Relaxed structures: amorphous Ge30Te26S24Se20

A learned potential made each cell by melting and quenching, and DFT then relaxed it at 0 K.

A cell of the glass, with its volume free (30 Ge, 24 S, 20 Se and 26 Te atoms), relaxed in r2SCAN+rVV10:
100
Lattice="14.612 0 0 0 14.612 0 0 0 14.612" pbc="T T T"
Ge 1.624 11.896 0.04
Te 11.298 11.073 0.121
S 4.211 7.783 0.24
Ge 5.586 6.006 0.532
Te 10.858 14.2 0.528
Ge 13.703 6.014 0.914
Se 2.511 1.059 1.023
S 0.002 13.116 0.996
Te 13.112 3.463 1.122
Se 3.723 11.794 1.128
Se 7.591 9.631 1.235
Te 8.305 3.09 1.36
Ge 8.409 7.13 1.457
Ge 4.334 2.476 1.701
Se 1.276 6.46 1.806
S 12.314 7.437 2.042
Ge 9.458 10.887 1.976
Te 6.162 0.62 2.11
Ge 3.816 13.977 2.059
Te 10.336 1.619 2.508
S 6.404 6.255 2.557
Se 9.058 13.064 2.862
Ge 0.12 12.658 3.176
Se 0.412 10.33 3.576
Se 10.822 9.867 3.67
Ge 0.791 5.245 3.775
S 1.527 3.158 3.884
S 13.223 4.558 3.998
Ge 11.946 6.405 3.974
Te 3.926 3.353 4.12
S 9.824 5.824 4.109
Se 4.325 9.773 4.223
Te 12.631 13.879 4.208
Te 2.306 13.589 4.406
Te 7.272 3.188 4.606
Ge 2.364 10.915 4.805
Te 7.562 12.127 4.776
S 14.005 0.963 5.176
Se 1.865 6.694 5.34
Ge 9.246 10.275 5.355
S 7.825 8.547 5.469
Se 12.688 7.494 6.01
Te 6.665 5.511 6.138
Ge 9.244 6.71 6.235
Te 7.75 1.159 6.332
Ge 4.521 9.785 6.634
Te 5.095 0.47 6.799
S 10.957 4.192 7.146
Se 2.321 10.585 7.14
S 14.492 4.074 7.179
Ge 14.251 0.23 7.314
Ge 1.652 5.417 7.306
S 6.139 11.112 7.347
Ge 12.771 5.5 7.356
S 3.385 4.017 7.537
Te 10.814 10.19 7.46
Se 13.948 12.496 7.587
S 5.074 7.941 7.695
Ge 7.19 9.07 7.942
Te 9.911 12.591 8.444
Te 1.896 0.333 8.642
S 12.589 0.986 8.582
Te 6.85 4.433 8.698
S 1.592 6.965 8.906
Ge 12.344 13.415 9.116
Ge 2.768 2.702 9.263
Ge 10.621 4.749 9.318
Ge 5.443 0.241 9.355
Se 12.571 6.079 9.638
Te 8.542 6.208 9.832
S 7.551 14.537 10.019
S 4.518 13.028 10.26
Se 10.402 2.668 10.388
Se 0.151 10.011 10.408
Se 4.709 2.184 10.536
S 7.438 10.817 10.5
S 1.455 3.779 10.716
Ge 2.35 5.827 10.695
Te 10.948 9.428 10.962
Ge 6.566 12.751 11.148
Ge 9.506 11.687 11.187
Se 4.681 6.052 11.257
S 12.605 13.142 11.266
Se 3.923 9.791 11.625
Ge 13.061 10.92 11.992
Ge 1.702 10.494 12.071
S 1.598 6.926 12.488
Ge 10.887 3.441 12.618
S 1.727 12.698 12.584
Ge 3.707 7.684 12.701
Ge 9.272 14.306 12.905
Te 13.243 2.57 13.145
Te 13.195 6.823 13.106
Te 8.537 2.383 13.307
Te 10.596 5.952 13.289
Te 9.402 9.439 13.436
Te 6.859 13.343 13.633
Se 7.418 6.434 13.758
S 1.097 9.784 14.156
Se 4.626 3.908 14.444

A cell of the glass, with its volume free (30 Ge, 24 S, 20 Se and 26 Te atoms), relaxed in r2SCAN+rVV10:
100
Lattice="14.5982 0 0 0 14.5982 0 0 0 14.5982" pbc="T T T"
Se 10.594 8.942 0.286
Se 10.146 1.429 0.653
Ge 0.382 11.953 0.676
S 10.561 12.605 0.769
S 3.871 1.188 1.037
S 1.838 4.197 0.963
Se 0.498 7.419 0.955
Te 9.614 5.545 1.193
S 6.723 2.867 1.304
Se 7.288 10.686 1.328
Ge 8.985 14.062 1.267
Ge 9.632 10.747 1.563
S 13.254 10.822 1.628
S 4.067 6.904 2.254
Te 12.62 3.957 2.425
Ge 14.062 8.927 2.484
Te 2.145 12.489 2.531
Ge 5.453 1.513 2.74
Ge 8.091 3.997 2.653
Ge 10.951 2.012 2.787
Ge 1.9 7.029 2.842
Ge 2.077 3.543 3.083
Ge 7.871 7.464 3.31
S 8.049 13.898 3.285
Te 11.88 7.777 3.398
Te 5.081 8.818 3.434
S 1.21 1.575 3.582
S 10.168 10.621 3.735
Se 12.362 0.371 3.755
Se 4.353 3.779 3.771
Ge 13.739 2.291 4.075
S 1.047 5.26 4.075
S 7.128 5.409 4.063
Se 9.16 2.585 4.232
Se 0.17 12.273 4.166
Te 1.298 9.07 4.305
Ge 8.858 12.221 4.618
Te 6.414 11.416 5.418
Se 8.551 8.092 5.677
Ge 6.327 8.822 5.844
S 3.179 13.489 5.767
Te 12.543 7.28 6.031
Ge 3.892 4.177 6.164
Te 11.627 4.735 6.232
Se 13.647 3.186 6.325
Te 2.907 6.64 6.328
Ge 1.14 12.731 6.287
S 12.782 10.702 6.52
Te 9.975 13.624 6.55
S 6.056 0.405 6.783
S 5.934 4.218 7.072
Se 14.156 14.287 7.193
Te 2.39 2.387 7.251
Ge 3.885 0.243 7.429
Ge 12.329 12.683 7.392
Te 4.819 7.888 7.826
Te 1.243 10.644 7.843
S 8.594 2.559 8.082
S 9.72 10.051 8.152
Te 8.286 6.391 8.294
Ge 6.98 1.092 8.703
Ge 12.031 9.882 8.702
Te 3.753 11.23 8.84
Ge 5.463 4.153 9.276
Ge 8.816 8.623 9.527
S 12.072 12.143 9.532
Se 11.727 0.932 9.652
S 0.243 3.28 9.848
S 3.37 4.762 9.805
Te 3.424 13.787 9.772
S 6.899 9.769 9.946
S 5.415 2.037 9.99
Ge 9.792 2.343 9.963
Se 11.093 4.513 10.076
Te 8.193 13.924 10.171
Se 7.135 5.356 10.449
Ge 12.793 2.813 10.505
S 10.209 8.216 11.299
Te 3.506 8.283 11.335
Te 14.251 11.281 11.511
Ge 3.611 5.733 11.825
Ge 5.832 9.256 11.854
Te 0.305 13.904 11.917
Te 8.562 1.362 12.029
Ge 0.73 3.593 12.025
Se 2.343 1.98 12.545
Ge 11.59 5.317 12.479
Se 1.294 5.806 12.529
S 8.921 11.304 12.502
Se 5.137 11.328 12.844
Se 13.099 3.019 12.914
Ge 9.126 9.143 13.017
Te 9.182 4.532 13.248
Se 7.08 7.957 13.371
Te 1.504 10.539 13.45
Te 5.232 4.615 13.561
Ge 7.204 11.818 13.839
Se 7.113 14.12 14.345
Te 13.784 14.125 14.416
Ge 3.382 2.988 14.462

A cell of the glass, with its volume free (30 Ge, 24 S, 20 Se and 26 Te atoms), relaxed in r2SCAN+rVV10:
100
Lattice="14.5151 0 0 0 14.5151 0 0 0 14.5151" pbc="T T T"
Ge 13.11 6.397 0.115
Ge 10.728 2.793 0.234
Se 2.106 3.881 0.247
Ge 7.305 3.287 0.29
Te 2.36 12.009 0.53
S 13.666 10.28 0.622
Ge 11.429 10.215 0.8
S 6.051 5.008 0.937
Te 4.702 9.538 1
Te 6.493 12.442 1.065
Ge 2.619 5.936 1.212
S 0.814 0.914 1.35
Te 7.301 8.616 1.349
S 7.672 2.006 2.055
Te 0.324 7.04 2.237
Se 11.623 14.35 2.209
Ge 9.812 2.564 2.527
Ge 1.698 2.816 2.486
Ge 13.935 0.117 2.83
Te 4.388 1.86 2.799
Ge 5.287 4.293 2.91
Se 10.81 10.609 3.04
S 3.632 5.836 3.214
S 14.08 12.472 3.333
Se 10.277 4.783 3.383
S 3.168 13.344 3.385
Te 10.301 8.104 3.561
Te 13.919 5.005 3.867
Te 2.325 9.881 4.343
Ge 1.466 12.267 4.413
Te 7.139 13.113 4.455
S 13.848 1.495 4.601
S 9.665 1.636 4.605
Ge 4.67 12.934 5.033
Ge 2.837 1.501 5.106
Te 6.675 4.794 5.078
Ge 9.112 3.769 5.184
Ge 6.644 1.154 5.381
Se 4.04 10.8 6.033
Ge 0.856 4.982 6.101
Te 9.94 8.073 6.241
Te 3.191 3.918 6.346
S 4.486 0.256 6.388
Ge 14.28 0.277 6.446
Se 1.284 7.311 6.408
Se 7.485 8.793 6.527
Se 1.232 12.941 6.655
S 9.492 12.081 6.841
S 13.434 4.288 7.119
S 12.202 14.371 7.068
S 9.844 4.162 7.266
Se 8.009 0.814 7.486
Ge 7.911 10.782 7.776
S 0.964 1.45 7.976
S 12.527 10.643 7.987
Se 5.868 11.928 8.223
Ge 8.259 2.951 8.333
Se 6.342 4.404 8.392
Ge 10.633 11.593 8.698
Ge 14.09 2.987 8.805
Ge 1.315 7.562 8.774
Te 1.785 10.101 9.13
S 13.659 7.28 9.295
Ge 12.621 14.366 9.257
Te 4.757 2.018 9.647
Te 5.245 7.984 9.55
S 9.065 10.269 9.647
Ge 13.925 11.004 9.691
S 12.424 1.977 9.931
Se 0.115 13.274 9.919
Ge 7.006 6.092 9.985
Te 3.104 6.164 10.084
Te 9.532 7.027 10.052
Se 10.772 13.358 10.258
Ge 5.606 12.564 10.544
Se 8.773 2.649 10.641
Se 0.697 4.129 10.593
Te 3.624 14.245 10.67
Ge 13.608 5.9 11.037
Te 11.157 4.97 11.188
Ge 6.487 2.922 11.418
Se 12.74 10.13 11.544
Te 7.728 13.397 11.709
S 5.081 10.857 11.914
Se 6.191 5.213 12.036
Se 1.763 11.074 12.706
Se 0.182 6.933 12.899
Te 8.052 8.984 13.244
Ge 13.975 11.31 13.172
Ge 6.896 11.423 13.168
Se 10.413 0.884 13.332
S 6.326 1.863 13.383
S 13.605 13.523 13.409
S 9.162 4.225 13.982
Te 3.459 7.638 13.979
S 10.421 11.831 14.089
Te 10.786 7.869 14.271
Ge 11.646 13.69 14.433
Te 4.382 13.76 14.436
Te 13.142 3.728 14.483

A cell of the glass, with its volume free (30 Ge, 24 S, 20 Se and 26 Te atoms), relaxed in r2SCAN+rVV10:
100
Lattice="14.5403 0 0 0 14.5403 0 0 0 14.5403" pbc="T T T"
Te 12.117 2.68 0.04
Ge 9.539 6.289 0.182
Te 6.548 11.054 0.373
S 8.715 8.335 0.52
Ge 14.043 13.295 0.606
Ge 6.313 13.518 1.175
Ge 4.772 6.835 1.422
Se 0.353 11.293 1.475
Te 10.206 14.263 1.456
Te 1.425 3.59 1.553
Te 3.509 10.489 1.759
Te 3.76 13.755 1.833
S 10.995 6.139 1.906
Ge 11.121 3.935 2.118
S 3.082 8.049 2.146
Ge 7.503 4.117 2.224
Te 12.246 10.798 2.212
Te 12.747 0.149 2.506
Te 3.845 4.588 2.513
Te 5.775 2.242 2.689
Te 9.593 12.034 2.904
S 9.31 3.173 3.196
Te 6.803 6.456 3.172
Te 7.489 14.295 3.515
Se 6.662 9.953 3.919
Ge 0.664 3.045 3.982
Te 12.534 3.178 4.327
Te 13.543 7.431 4.289
S 9.848 8.959 4.252
Te 2.619 10.883 4.334
Te 1.239 0.525 4.399
Se 12.804 11.221 4.694
Ge 5.062 11.155 5.202
Te 5.299 13.743 5.164
Ge 11.847 9.138 5.283
Se 1.405 4.76 5.442
Ge 12.454 5.527 5.635
Ge 8.265 9.664 5.678
S 10.234 5.663 5.752
S 3.798 2.225 6.564
Te 7.482 2.277 6.62
S 8.66 11.624 6.722
Ge 0.537 0.137 6.881
S 5.103 5.629 7.081
Se 2.331 7.76 7.113
Te 12.695 13.64 7.25
Ge 2.015 3.308 7.267
Se 7.81 7.976 7.299
Ge 10.024 7.158 7.407
Se 5.176 10.171 7.354
S 11.565 8.797 7.473
S 2.339 13.489 7.526
Ge 5.392 3.442 7.691
S 13.36 5.424 7.672
Se 14.49 10.638 7.848
S 0.253 2.087 7.9
S 11.003 2.71 8.089
Ge 6.991 11.433 8.231
Ge 3.531 6.277 8.52
Ge 7.152 0.873 8.786
Se 5.801 13.438 8.83
Ge 1.388 9.054 8.853
Ge 11.745 4.617 8.986
Ge 1.364 12.137 9.03
Se 2.269 4.452 9.32
S 10.085 6.086 9.355
S 9.071 14.48 9.522
Ge 12.858 13.503 9.861
Ge 10.449 1.619 9.959
Se 2.889 10.564 9.95
Te 5.519 2.417 10.2
S 0.293 7.682 10.235
S 4.441 7.328 10.295
Se 11.732 11.469 10.461
S 0.448 13.532 10.523
Te 7.421 11.115 10.725
Se 13.027 4.273 10.949
S 12.184 0.742 11.043
Se 8.702 8.87 11.168
Se 9.321 2.989 11.514
Ge 5.304 0.577 12.21
Ge 0.964 8.501 12.217
Se 3.882 13.116 12.247
Ge 3.255 7.347 12.25
S 0.539 10.7 12.427
Ge 11.218 4.06 12.493
Ge 12.872 11.119 12.513
Se 10.668 6.343 12.682
Te 1.94 5.166 12.968
Ge 9.511 9.558 13.307
S 3.815 1.851 13.452
Te 5.514 7.589 13.591
S 12.408 12.994 13.614
Se 11.888 9.307 13.662
Se 8.765 11.762 13.673
Te 7.386 0.428 13.893
S 0.756 0.264 14.038
Te 0.021 6.872 13.997
Ge 2.952 14.419 13.979
Se 8.044 4.466 14.465

A cell of the glass, with its volume free (30 Ge, 24 S, 20 Se and 26 Te atoms), relaxed in r2SCAN+rVV10:
100
Lattice="14.5714 0 0 0 14.5714 0 0 0 14.5714" pbc="T T T"
Se 11.628 14.384 0.128
Ge 3.376 0.883 0.224
Se 9.98 10.98 0.206
Se 1.144 0.046 0.483
Ge 9.235 14.479 0.527
Ge 10.692 8.781 0.733
S 13.845 11.305 0.831
S 3.424 8.487 1.014
Se 6.548 10.686 1.041
Se 7.953 1.82 1.147
Se 4.867 5.327 1.131
S 8.844 7.561 1.133
Ge 0.147 3.536 1.761
S 0.909 5.623 1.991
S 3.894 2.076 2.052
Ge 7.567 8.961 2.325
S 12.051 8.527 2.484
Ge 4.367 7.162 2.571
S 9.041 13.556 2.555
Ge 12.986 10.545 2.742
Ge 7.541 11.923 2.824
Te 2.351 12.6 2.768
Te 12.463 2.745 2.856
Ge 1.837 2.179 3.035
Te 10.477 4.677 2.963
S 6.222 7.796 3.662
S 11.742 12.098 3.673
S 8.707 10.212 3.757
Se 6.718 2.949 4.015
Ge 1.197 5.565 4.194
Se 0.272 10.009 4.163
Ge 1.828 0.045 4.386
Te 4.047 11.221 4.409
Te 5.987 13.146 4.49
Te 3.07 7.212 4.818
S 1.847 3.517 4.864
Te 10.512 1.037 5.079
Se 13.629 6.072 5.127
Se 14.131 14.33 5.189
Ge 8.463 2.711 5.575
Te 9.872 4.984 5.611
Ge 13.796 8.384 5.578
Se 11.508 9.07 5.84
Ge 12.519 11.815 5.836
Ge 5.352 2.388 6.004
Te 3.528 0.016 6.431
Te 9.993 13.467 6.743
Se 4.647 4.545 6.992
Te 12.466 2.831 7.21
S 7.288 1.93 7.291
Ge 14.038 0.761 7.374
S 0.435 8.857 7.394
Te 2.097 12.266 7.669
Te 5.599 10.813 8.098
Ge 11.215 8.773 8.214
Se 1.17 5.416 8.257
Te 8.721 9.561 8.338
Te 1.528 1.783 8.58
Se 12.062 6.618 8.801
Ge 14.367 7.224 8.8
Se 13.474 13.489 8.845
Ge 14.315 3.63 8.876
Te 7.414 7.07 8.944
S 12.565 10.308 9.146
Ge 11.192 14.002 9.092
Te 4.254 3.395 9.199
S 3.487 7.489 9.208
Ge 5.401 8.632 9.542
Te 8.42 3.647 9.939
Ge 5.139 12.327 10.23
Se 9.736 12.456 10.188
Te 2.552 12.929 10.239
Te 6.347 0.069 10.294
Se 10.676 1.355 10.402
Te 6.037 4.867 10.726
S 13.574 4.201 10.921
S 0.213 7.919 10.895
Ge 11.293 10.825 10.921
Ge 2.414 7.717 11.175
Ge 12.498 2.361 11.609
Te 9.918 8.721 11.61
Te 9.891 5.073 11.796
S 14.045 0.764 11.925
Ge 5.267 9.288 11.895
Se 6.359 11.34 12.051
S 12.895 11.649 12.241
Se 2.978 9.686 12.34
S 2.863 6.026 12.617
Ge 6.464 0.196 12.901
S 2.989 2.058 12.904
Te 11.867 7.737 13.28
S 6.146 7.757 13.257
S 8.361 13.6 13.275
Ge 0.813 1.733 13.406
Te 10.891 3.174 13.504
Te 6.936 2.658 13.55
S 0.003 3.677 14.101
Ge 4.22 6.973 14.129
Ge 12.024 12.043 14.288
Se 4.865 13.68 14.349

A cell of the glass, with its volume free (30 Ge, 24 S, 20 Se and 26 Te atoms), relaxed in r2SCAN+rVV10:
100
Lattice="14.5554 0 0 0 14.5554 0 0 0 14.5554" pbc="T T T"
Se 12.351 6.363 0.03
Te 5.023 12.528 0.23
S 13.936 2.885 0.356
Te 14.411 10.979 0.452
Te 10.322 1.475 0.734
Te 1.881 6.097 0.723
Te 11.48 13.494 0.724
Te 6.721 0.853 0.919
Te 8.976 4.598 0.864
Ge 3.744 2.632 1.512
Te 10.107 9.38 1.482
Ge 0.61 4.093 1.781
S 5.169 4.35 1.934
Ge 7.065 3.139 2.074
Ge 12.559 10.172 2.135
S 4.703 0.794 2.315
Ge 12.688 6.53 2.381
Te 6.832 7.88 2.411
Te 1.177 12.371 2.372
Te 8.062 11.573 2.725
S 2.046 2.897 2.974
Ge 10.324 12.853 2.959
S 13.574 8.431 3.204
S 13.803 4.891 3.384
Te 10.285 6.351 3.463
Te 2.973 8.391 3.601
Te 5.363 9.707 3.852
Se 12.177 11.688 3.977
Se 6.545 13.227 4.088
S 10.079 0.133 4.196
Ge 1.666 10.623 4.27
Se 7.399 2.817 4.419
Ge 7.91 0.48 4.716
Se 3.238 12.174 5.285
Te 12.983 1.934 5.386
S 10.783 2.905 5.412
Ge 11.028 5.098 5.682
Te 11.078 9.106 5.842
Se 4.941 5.667 5.946
Ge 2.771 6.894 6.205
S 8.693 11.79 6.334
Te 0.12 10.176 6.479
S 7.232 8.669 6.577
S 7.525 0.687 6.926
Te 13.164 5.856 6.881
Se 1.727 3.227 7.048
Ge 1.648 12.198 7.039
Se 9.126 5.544 7.116
Se 0.359 14.193 7.143
Ge 9.212 7.907 7.174
Ge 13.925 3.375 7.33
Ge 5.677 7.273 7.464
Ge 10.418 11.027 7.526
S 4.034 0.515 7.557
Se 3.773 8.574 7.743
Ge 7.67 13.179 7.739
S 5.782 12.028 8.024
Se 11.837 12.886 7.978
Ge 1.956 1.136 8.162
S 10.047 1.819 8.762
S 0.751 6.845 8.974
Ge 4.409 13.449 9.037
Se 9.295 9.545 9.235
Se 2.552 11.911 9.29
S 13.452 2.681 9.358
Te 13.591 10.445 9.415
Ge 10.489 14.337 9.415
Ge 11.319 3.643 9.472
Se 6.749 6.524 9.502
S 3.417 4.565 9.716
S 8.562 13.225 9.779
Ge 13.979 8.1 10.266
S 12.009 6.964 10.437
Se 1.787 1.115 10.475
Ge 0.774 13.393 10.622
Ge 1.81 5.796 10.663
Ge 4.88 5.891 10.813
Ge 10.748 8.674 10.997
S 5.026 14.204 11.046
Se 5.185 10.562 11.54
Te 11.718 14.124 11.679
Te 3.213 7.65 11.796
Se 0.098 4.659 11.87
Se 8.106 1.811 11.991
Se 11.358 3.636 12.075
S 11.613 10.35 12.197
S 9.147 8.029 12.444
Ge 4.138 12.582 12.351
Te 8.303 4.275 12.535
Se 0.231 8.474 12.508
S 1.938 12.695 12.594
Ge 10.435 1.578 12.668
Te 5.571 4.655 13.007
S 8.409 11.598 13.212
Ge 9.819 9.917 13.492
Te 3.07 2.318 13.557
Ge 14.545 6.336 13.557
Ge 6.391 10.677 13.6
Te 0.785 0.979 14.347
Te 5.957 8.232 14.389
